Relaxed point defects in Ba2SiTe4 (P21/m)

Each is one defect in a periodic cell, named by the atoms that it adds and removes. Nearby atoms may have rearranged, and its site needn't be the most stable one. Unless it was free, the lattice is the bulk crystal's, which may come from another functional.

One Te vacancy (Ba16Si8Te31), relaxed in r2SCAN+rVV10:
55
Lattice="-4.4099 7.6033 -9.1012 -4.4099 -7.6033 -9.1012 -14.9858 0 0.0402" pbc="T T T"
Te -17.079 -0.052 -15.719
Te -9.576 0.457 -15.707
Te -20.538 1.933 -14.825
Te -13.085 1.994 -14.793
Ba -19.743 -1.904 -14.348
Ba -12.133 -1.505 -14.323
Ba -16.037 1.913 -12.946
Ba -8.373 1.816 -12.764
Te -15.202 -1.908 -12.525
Te -7.727 -1.84 -12.511
Te -11.209 -3.839 -11.668
Te -18.65 -3.871 -11.635
Te -18.693 0.013 -11.514
Te -11.095 3.692 -11.505
Te -18.662 3.775 -11.516
Te -11.126 0.076 -11.399
Si -9.731 -1.952 -10.987
Si -17.217 -1.929 -11.018
Si -17.21 5.727 -11
Si -9.646 5.641 -10.926
Te -14.407 -5.761 -9.712
Te -7.006 -5.636 -9.706
Te -14.616 1.885 -9.688
Ba -13.424 -1.948 -9.557
Te -6.931 1.859 -9.569
Ba -13.403 5.706 -9.558
Ba -5.916 -2.089 -9.531
Ba -5.827 5.849 -9.441
Ba -17.835 -5.713 -8.733
Ba -10.414 -5.679 -8.677
Ba -18.022 1.889 -8.614
Te -16.886 -2.09 -8.515
Te -9.32 -1.998 -8.509
Ba -10.346 1.906 -8.54
Te -16.878 5.798 -8.498
Te -9.264 5.674 -8.44
Si -14.097 -5.703 -7.209
Si -6.594 -5.035 -7.186
Si -14.149 1.894 -7.229
Si -6.58 1.755 -7.082
Te -12.696 -0.05 -6.68
Te -12.691 3.839 -6.666
Te -12.668 -3.749 -6.637
Te -5.079 -0.226 -6.607
Te -5.267 3.84 -6.53
Te -16.14 1.889 -5.698
Te -8.586 1.526 -5.6
Ba -7.756 -2.08 -5.235
Ba -15.323 -1.907 -5.249
Ba -11.582 1.902 -3.894
Ba -4.07 1.868 -3.829
Te -10.794 -1.845 -3.412
Te -3.23 -2.085 -3.331
Te -14.251 0.059 -2.51
Te -6.661 -0.027 -2.449
